Relaxed surfaces of Co8N (Fm-3m)

Miller indices refer to the conventional cell with roughly a = 7.2 Å. A slab's termination, or an adsorbate's site, needn't be the most stable one. Unless it was free, the lattice is the bulk crystal's, which may come from another functional.

A (111) slab with H2O added as an adsorbate (Co96H2N12O, net moment 167.1 μB), relaxed in r2SCAN with the first 54 atoms held:
111
Lattice="5.0705 8.7824 0 -5.0705 8.7824 0 0 0 26.4402" pbc="T T F"
N 0 8.774 5.876
N 0 17.556 5.876
Co 0 7.264 6.807
Co -3.767 9.545 6.807
Co -1.304 9.545 6.807
Co 1.304 9.545 6.807
Co 3.767 9.545 6.807
Co 0 16.046 6.807
Co 0 2.965 6.895
Co -1.28 5.112 6.911
Co 1.28 5.112 6.911
Co -2.535 7.246 6.888
Co 2.535 7.246 6.888
Co -2.535 11.72 6.913
Co 0 11.747 6.895
Co 2.535 11.72 6.913
Co -1.28 13.895 6.911
Co 1.28 13.895 6.911
Co 0 4.466 8.816
Co -1.205 6.565 8.799
Co 1.205 6.565 8.799
Co -2.535 8.838 8.776
Co 0 8.779 8.815
Co 2.535 8.838 8.776
Co -3.76 10.931 8.79
Co -1.311 10.931 8.79
Co 1.311 10.931 8.79
Co 3.76 10.931 8.79
Co -2.535 13.172 8.836
Co 0 13.248 8.816
Co 2.535 13.172 8.836
Co -1.205 15.347 8.799
Co 1.205 15.347 8.799
Co 0 17.561 8.815
N 0 2.929 9.912
N -2.535 7.321 9.917
N 2.535 7.321 9.917
N 0 11.711 9.912
Co -2.535 10.245 10.936
Co 2.535 10.245 10.936
Co 0 1.394 10.978
Co -1.326 3.695 10.981
Co 1.326 3.695 10.981
Co -2.535 5.792 10.991
Co 2.535 5.792 10.991
Co 0 5.856 10.953
Co -3.864 8.085 10.983
Co -1.207 8.085 10.983
Co 1.207 8.085 10.983
Co 3.864 8.085 10.983
Co 0 10.177 10.978
Co -1.326 12.477 10.981
Co 1.326 12.477 10.981
Co 0 14.639 10.953
Co 2.536 11.77 12.943
Co 0.005 2.923 12.989
Co -1.325 5.086 12.958
Co 1.328 5.087 12.959
Co -2.535 7.325 13.003
Co 2.535 7.319 13.003
Co 0 7.387 12.96
Co -3.859 9.48 12.963
Co -1.211 9.48 12.964
Co 1.205 9.477 12.956
Co 3.866 9.477 12.956
Co -0.004 11.706 12.989
Co -2.535 11.769 12.954
Co -1.327 13.869 12.959
Co 1.325 13.869 12.958
Co 0 16.169 12.96
N 0.005 5.854 14.027
N -2.535 10.247 14.038
N 2.535 10.236 14.022
N -0.004 14.636 14.027
Co -0.001 0.004 15.121
Co -1.206 2.223 15.125
Co 0.002 4.315 15.119
Co -2.535 4.391 15.1
Co 2.536 4.398 15.105
Co -3.751 6.632 15.124
Co -1.318 6.632 15.124
Co 0.001 8.787 15.121
Co 1.206 11.006 15.124
Co -0.001 13.098 15.119
Co 1.209 2.214 15.161
Co 1.309 6.64 15.154
Co 3.762 6.64 15.154
Co -2.535 8.748 15.213
Co 2.535 8.728 15.173
Co -1.209 10.996 15.161
Co -1.28 3.672 17.024
Co 1.27 3.691 17.026
Co -2.534 5.839 17.016
Co 0 5.822 17.037
Co 2.535 5.858 17.029
Co 2.536 10.318 17.042
Co -1.268 12.473 17.027
Co 1.282 12.455 17.024
Co 0.001 14.604 17.037
Co -0.032 1.515 17.112
Co -3.78 7.975 17.113
Co -1.29 7.976 17.112
Co 1.299 8.028 17.15
Co 3.771 8.028 17.15
Co 0.034 10.298 17.113
Co -2.535 10.363 17.169
N -5.029 8.799 18.082
N -0.042 8.8 18.082
O -2.532 10.131 19.281
H -3.312 9.581 19.459
H -1.752 9.58 19.454

A (111) slab with NH3 added as an adsorbate (Co96H3N13, net moment 167.1 μB), relaxed in r2SCAN with the first 54 atoms held:
112
Lattice="5.0705 8.7824 0 -5.0705 8.7824 0 0 0 26.4402" pbc="T T F"
N 0 8.774 5.876
N 0 17.556 5.876
Co 0 7.264 6.807
Co -3.767 9.545 6.807
Co -1.304 9.545 6.807
Co 1.304 9.545 6.807
Co 3.767 9.545 6.807
Co 0 16.046 6.807
Co 0 2.965 6.895
Co -1.28 5.112 6.911
Co 1.28 5.112 6.911
Co -2.535 7.246 6.888
Co 2.535 7.246 6.888
Co -2.535 11.72 6.913
Co 0 11.747 6.895
Co 2.535 11.72 6.913
Co -1.28 13.895 6.911
Co 1.28 13.895 6.911
Co 0 4.466 8.816
Co -1.205 6.565 8.799
Co 1.205 6.565 8.799
Co -2.535 8.838 8.776
Co 0 8.779 8.815
Co 2.535 8.838 8.776
Co -3.76 10.931 8.79
Co -1.311 10.931 8.79
Co 1.311 10.931 8.79
Co 3.76 10.931 8.79
Co -2.535 13.172 8.836
Co 0 13.248 8.816
Co 2.535 13.172 8.836
Co -1.205 15.347 8.799
Co 1.205 15.347 8.799
Co 0 17.561 8.815
N 0 2.929 9.912
N -2.535 7.321 9.917
N 2.535 7.321 9.917
N 0 11.711 9.912
Co -2.535 10.245 10.936
Co 2.535 10.245 10.936
Co 0 1.394 10.978
Co -1.326 3.695 10.981
Co 1.326 3.695 10.981
Co -2.535 5.792 10.991
Co 2.535 5.792 10.991
Co 0 5.856 10.953
Co -3.864 8.085 10.983
Co -1.207 8.085 10.983
Co 1.207 8.085 10.983
Co 3.864 8.085 10.983
Co 0 10.177 10.978
Co -1.326 12.477 10.981
Co 1.326 12.477 10.981
Co 0 14.639 10.953
Co 2.535 11.772 12.942
Co 0.005 2.924 12.99
Co -1.326 5.088 12.958
Co 1.326 5.088 12.958
Co -2.536 7.328 13.006
Co 2.535 7.319 13.003
Co -0.001 7.389 12.959
Co -3.858 9.481 12.965
Co -1.213 9.481 12.965
Co 1.205 9.478 12.955
Co 3.865 9.478 12.955
Co -0.006 11.707 12.99
Co -2.535 11.769 12.954
Co -1.327 13.87 12.958
Co 1.325 13.87 12.958
Co 0 16.171 12.959
N 0.002 5.856 14.027
N -2.536 10.247 14.045
N 2.535 10.239 14.019
N -0.003 14.638 14.027
Co -0.001 0.006 15.121
Co -1.207 2.226 15.123
Co 0 4.317 15.117
Co -2.536 4.395 15.1
Co 2.535 4.397 15.101
Co -3.753 6.638 15.129
Co -1.318 6.638 15.129
Co -0.001 8.788 15.121
Co 1.205 11.008 15.123
Co -0.001 13.1 15.117
Co 1.21 2.214 15.162
Co 1.309 6.64 15.151
Co 3.761 6.64 15.151
Co 2.534 8.73 15.17
Co -2.536 8.757 15.227
Co -1.211 10.996 15.163
Co -1.28 3.675 17.024
Co 1.265 3.7 17.023
Co -2.536 5.842 17.018
Co -0.001 5.825 17.038
Co 2.535 5.851 17.028
Co 2.534 10.322 17.039
Co -1.266 12.482 17.023
Co 1.279 12.457 17.024
Co -0.001 14.607 17.038
Co -0.039 1.518 17.109
Co -3.783 7.983 17.122
Co -1.289 7.983 17.122
Co 1.303 8.024 17.143
Co 3.765 8.024 17.143
Co 0.037 10.3 17.109
Co -2.536 10.386 17.202
N -5.048 8.8 18.076
N -0.025 8.8 18.076
N -2.538 10.279 19.296
H -3.364 9.757 19.576
H -1.711 9.76 19.578
H -2.541 11.167 19.784
